Relaxed structures: Pm-3m LaMg(110) on Pnma MoGe2(001)

5 cells of LaMg(110) on 5 of MoGe2(001), with [1-1-2] along [120]; the film is strained by +2.1% and −3.7% in the plane and +1.2% along its normal. The learned potential PET-MAD placed the film on the substrate, for up to three pairs of terminations. DFT then relaxed up to 6 Å on each side of the interface, with the rest of the substrate held and the rest of the film rigid, and the same atoms of each slab alone.

The interface (60 Ge, 25 La, 25 Mg and 30 Mo atoms), relaxed in r2SCAN+rVV10:
140
Lattice="-6.9025 6.3339 0 -10.3538 -6.3339 0 0 0 38.4" pbc="T T F"
Ge -12.935 -0.869 6.544
Ge -9.483 -0.869 6.544
Ge -6.032 -0.869 6.544
Ge -2.581 -0.869 6.544
Ge -6.032 5.465 6.544
Ge -11.208 -5.485 7.297
Ge -14.659 0.849 7.297
Ge -11.208 0.849 7.297
Ge -7.757 0.849 7.297
Ge -4.305 0.849 7.297
Ge -12.941 -3.46 8.334
Ge -9.49 -3.46 8.334
Ge -6.039 -3.46 8.334
Ge -9.49 2.874 8.334
Ge -6.039 2.874 8.334
Mo -14.666 -1.532 8.555
Mo -11.215 -1.532 8.555
Mo -7.764 -1.532 8.555
Mo -4.312 -1.532 8.555
Mo -7.764 4.802 8.555
Mo -11.215 -4.739 9.845
Mo -7.764 -4.739 9.845
Mo -11.215 1.595 9.845
Mo -7.764 1.595 9.845
Mo -4.312 1.594 9.845
Ge -16.39 -0.405 10.176
Ge -12.939 -0.405 10.176
Ge -9.488 -0.404 10.176
Ge -6.036 -0.405 10.176
Ge -2.585 -0.404 10.176
Ge -14.666 -2.296 10.993
Ge -11.215 -2.296 10.993
Ge -7.764 -2.296 10.993
Ge -4.312 -2.296 10.993
Ge -7.764 4.038 10.993
Ge -9.489 -4.021 11.686
Ge -12.941 2.313 11.686
Ge -9.489 2.313 11.686
Ge -6.038 2.313 11.686
Ge -2.587 2.313 11.686
Ge -14.668 0.401 12.469
Ge -11.217 0.401 12.469
Ge -7.765 0.401 12.469
Ge -4.314 0.401 12.469
Ge -0.863 0.401 12.469
Mo -12.942 -1.582 12.81
Mo -9.491 -1.582 12.81
Mo -6.04 -1.582 12.81
Mo -2.588 -1.582 12.81
Mo -6.04 4.752 12.81
Mo -9.493 -4.735 14.143
Mo -12.943 1.594 14.135
Mo -9.486 1.586 14.147
Mo -6.036 1.588 14.141
Mo -2.593 1.59 14.15
Ge -7.763 -2.756 14.499
Ge -11.221 -2.748 14.501
Ge -11.214 3.57 14.502
Ge -7.756 3.575 14.512
Ge -4.318 3.573 14.511
Ge -12.95 -0.859 15.28
Ge -9.493 -0.868 15.3
Ge -6.036 -0.885 15.291
Ge -2.595 -0.872 15.285
Ge -6.034 5.464 15.287
Ge -11.212 -5.487 15.921
Ge -7.741 0.846 15.932
Ge -14.669 0.868 15.939
Ge -11.23 0.86 15.947
Ge -4.328 0.846 15.965
Ge -12.982 -3.56 16.737
Ge -9.499 -3.534 16.749
Ge -9.46 2.768 16.744
Ge -6.034 -3.58 16.794
Ge -6.024 2.775 16.827
Mo -14.678 -1.571 17.088
Mo -11.247 -1.566 17.111
Mo -7.757 -1.569 17.138
Mo -4.304 -1.621 17.092
Mo -7.765 4.767 17.126
Mo -11.235 -4.759 18.314
Mo -7.807 -4.709 18.323
Mo -7.763 1.531 18.332
Mo -11.149 1.572 18.335
Mo -4.305 1.541 18.382
Ge -2.61 -0.3 18.557
Ge -12.98 -0.233 18.627
Ge -6.004 -0.387 18.654
Ge -16.366 -0.307 18.652
Ge -9.533 -0.324 18.663
Mg -13.07 -2.775 19.492
Mg -9.385 -2.802 19.625
Mg -9.421 3.511 19.563
La -6.017 -3.18 20.212
La -5.981 3.443 20.224
La -11.263 -5.271 20.777
Mg -4.263 -0.336 20.782
Mg -14.751 0.166 20.822
La -7.712 0.447 20.927
La -11.348 -0.535 21.089
La -9.78 3.605 23.329
La -8.418 -3.931 23.403
Mg -5.97 -1.412 23.457
Mg -11.47 -2.835 23.565
La -14.484 -1.51 23.689
La -3.51 1.112 23.682
Mg -12.283 1.233 23.672
Mg -6.671 2.372 23.672
Mg -7.232 5.972 23.687
La -9.183 -0.262 23.858
La -11.152 -4.647 26.445
La -5.63 -3.38 26.445
Mg -8.736 -2.113 26.445
La -11.842 -0.847 26.445
Mg -3.214 -0.847 26.445
Mg -14.948 0.42 26.445
La -6.32 0.42 26.445
Mg -9.426 1.687 26.445
Mg -3.904 2.954 26.445
La -7.01 4.221 26.445
La -8.387 -4.011 29.266
Mg -11.491 -2.746 29.277
La -14.599 -1.477 29.266
Mg -5.968 -1.48 29.277
La -9.077 -0.21 29.266
Mg -0.446 -0.213 29.277
Mg -12.181 1.054 29.277
La -3.555 1.057 29.266
Mg -6.659 2.321 29.277
La -9.767 3.59 29.266
La -11.15 -4.648 32
La -5.628 -3.381 32
Mg -8.734 -2.113 32.013
La -11.84 -0.847 32
Mg -3.212 -0.846 32.013
Mg -14.947 0.421 32.013
La -6.318 0.42 32
Mg -9.425 1.688 32.013
Mg -3.903 2.954 32.013
La -7.008 4.22 32

The strained slab of Pm-3m LaMg(110) alone (25 La and 25 Mg atoms), relaxed in r2SCAN+rVV10:
50
Lattice="-6.9025 6.3339 0 -10.3538 -6.3339 0 0 0 25.6" pbc="T T F"
Mg -8.843 -2.05 7.165
Mg -3.322 -0.784 7.173
Mg -15.059 0.475 7.172
Mg -9.539 1.739 7.169
Mg -4.014 3.011 7.164
La -11.259 -4.581 7.3
La -5.739 -3.322 7.299
La -11.953 -0.795 7.3
La -6.429 0.482 7.301
La -7.122 4.27 7.301
La -8.512 -3.955 9.973
Mg -11.621 -2.691 10.016
La -14.724 -1.425 9.977
Mg -6.098 -1.423 10.013
La -9.204 -0.158 9.978
Mg -0.577 -0.157 10.01
Mg -12.312 1.107 10.011
La -3.681 1.113 9.977
Mg -6.79 2.374 10.016
La -9.893 3.642 9.975
La -11.263 -4.588 12.805
La -5.741 -3.321 12.805
Mg -8.847 -2.054 12.805
La -11.953 -0.787 12.805
Mg -3.325 -0.787 12.805
Mg -15.06 0.479 12.805
La -6.431 0.479 12.805
Mg -9.538 1.746 12.805
Mg -4.016 3.013 12.805
La -7.122 4.28 12.805
La -8.498 -3.951 15.627
Mg -11.602 -2.687 15.637
La -14.71 -1.418 15.627
Mg -6.08 -1.42 15.637
La -9.188 -0.151 15.627
Mg -0.558 -0.154 15.637
Mg -12.292 1.113 15.637
La -3.666 1.116 15.627
Mg -6.77 2.38 15.637
La -9.879 3.649 15.627
La -11.261 -4.588 18.361
La -5.739 -3.322 18.361
Mg -8.846 -2.054 18.374
La -11.951 -0.788 18.361
Mg -3.324 -0.787 18.374
Mg -15.058 0.48 18.374
La -6.429 0.479 18.361
Mg -9.536 1.747 18.374
Mg -4.014 3.014 18.374
La -7.12 4.279 18.361

The interface (60 Ge, 25 La, 25 Mg and 30 Mo atoms), relaxed in r2SCAN+rVV10:
140
Lattice="-6.9025 6.3339 0 -10.3538 -6.3339 0 0 0 38.4" pbc="T T F"
Ge -12.939 -3.548 6.744
Ge -9.488 -3.548 6.744
Ge -6.037 -3.548 6.744
Ge -9.488 2.786 6.744
Ge -6.037 2.786 6.744
Mo -14.667 -1.767 6.914
Mo -11.215 -1.767 6.914
Mo -7.764 -1.767 6.914
Mo -4.313 -1.767 6.914
Mo -7.764 4.567 6.914
Ge -16.39 -0.307 8.104
Ge -12.939 -0.307 8.104
Ge -9.488 -0.307 8.104
Ge -6.036 -0.307 8.104
Ge -2.585 -0.307 8.104
Mo -11.217 -4.695 8.267
Mo -7.766 -4.695 8.267
Mo -11.217 1.639 8.267
Mo -7.766 1.639 8.267
Mo -4.314 1.639 8.267
Ge -14.667 -2.175 9.369
Ge -11.215 -2.175 9.369
Ge -7.764 -2.175 9.369
Ge -4.313 -2.175 9.369
Ge -7.764 4.159 9.369
Ge -9.49 -3.962 10.089
Ge -12.942 2.371 10.089
Ge -9.49 2.371 10.089
Ge -6.039 2.371 10.089
Ge -2.588 2.371 10.089
Ge -14.668 0.433 10.809
Ge -11.217 0.433 10.809
Ge -7.766 0.433 10.809
Ge -4.314 0.433 10.809
Ge -0.863 0.433 10.809
Mo -12.943 -1.575 11.254
Mo -9.492 -1.575 11.254
Mo -6.04 -1.575 11.254
Mo -2.589 -1.575 11.254
Mo -6.04 4.759 11.254
Mo -9.491 -4.749 12.564
Mo -12.942 1.585 12.564
Mo -9.491 1.585 12.564
Mo -6.04 1.585 12.564
Mo -2.588 1.585 12.564
Ge -11.217 -2.766 12.905
Ge -7.765 -2.766 12.905
Ge -11.217 3.568 12.905
Ge -7.765 3.568 12.905
Ge -4.314 3.568 12.905
Ge -12.955 -0.851 13.684
Ge -9.502 -0.85 13.669
Ge -6.04 -0.855 13.679
Ge -2.565 -0.859 13.686
Ge -6.041 5.48 13.69
Ge -11.213 -5.469 14.405
Ge -4.306 0.839 14.357
Ge -14.67 0.866 14.406
Ge -11.224 0.865 14.363
Ge -7.764 0.85 14.37
Ge -12.931 -3.581 15.146
Ge -6.073 -3.557 15.132
Ge -6.03 2.726 15.142
Ge -9.488 -3.584 15.2
Ge -9.494 2.749 15.15
Mo -14.677 -1.622 15.502
Mo -11.219 -1.596 15.491
Mo -7.79 -1.598 15.473
Mo -4.295 -1.606 15.481
Mo -7.741 4.696 15.531
Mo -4.291 1.601 16.831
Mo -11.28 1.669 16.82
Mo -11.195 -4.684 16.907
Mo -7.768 -4.665 16.903
Ge -9.517 -0.307 16.947
Mo -7.743 1.6 16.86
Ge -6.043 -0.414 17.026
Ge -16.392 -0.319 16.994
Ge -12.936 -0.338 16.975
Ge -2.548 -0.333 16.981
Ge -7.967 -2.275 18.011
Ge -14.587 -2.246 18.029
Ge -4.234 -2.151 18.049
Ge -11.156 -2.198 18.056
Ge -7.8 3.9 18.07
Ge -2.607 2.243 18.646
Ge -9.68 1.797 18.736
Ge -5.947 2.183 18.67
Ge -12.947 2.505 18.671
Ge -9.44 -5.371 19.189
La -13.045 -0.151 19.91
Mg -9.535 -0.716 20.017
La -6.201 -0.606 20.006
La -2.059 -0.437 20.024
Mg -5.709 4.7 20.202
Mg -7.941 -3.507 20.582
Mg -11.209 3.139 20.711
Mg -4.193 1.987 20.809
La -11.283 -3.326 20.899
La -7.862 2.342 20.886
La -15.936 0.413 22.999
Mg -6.438 -3.446 23.216
La -9.491 -1.977 23.291
Mg -12.768 -0.946 23.345
La -4.15 -0.83 23.356
Mg -8.028 4.428 23.412
Mg -7.141 0.37 23.456
La -10.266 1.528 23.468
Mg -1.907 1.601 23.574
La -4.987 3.122 23.58
Mg -9.187 -3.982 26.247
La -12.294 -2.715 26.247
Mg -15.4 -1.448 26.247
La -6.772 -1.448 26.247
Mg -9.878 -0.181 26.247
La -1.25 -0.181 26.247
La -12.984 1.086 26.247
Mg -4.356 1.086 26.247
La -7.462 2.352 26.247
Mg -10.568 3.619 26.247
Mg -11.942 -4.614 29.079
Mg -6.42 -3.348 29.079
La -9.529 -2.078 29.068
Mg -12.632 -0.814 29.079
La -4.007 -0.812 29.068
La -15.741 0.455 29.068
Mg -7.11 0.453 29.079
La -10.219 1.722 29.068
La -4.697 2.989 29.068
Mg -7.8 4.253 29.079
Mg -9.186 -3.981 31.815
La -12.292 -2.716 31.802
Mg -15.398 -1.447 31.815
La -6.769 -1.449 31.802
Mg -9.876 -0.181 31.815
La -1.247 -0.182 31.802
La -12.982 1.085 31.802
Mg -4.354 1.086 31.815
La -7.46 2.352 31.802
Mg -10.566 3.62 31.815
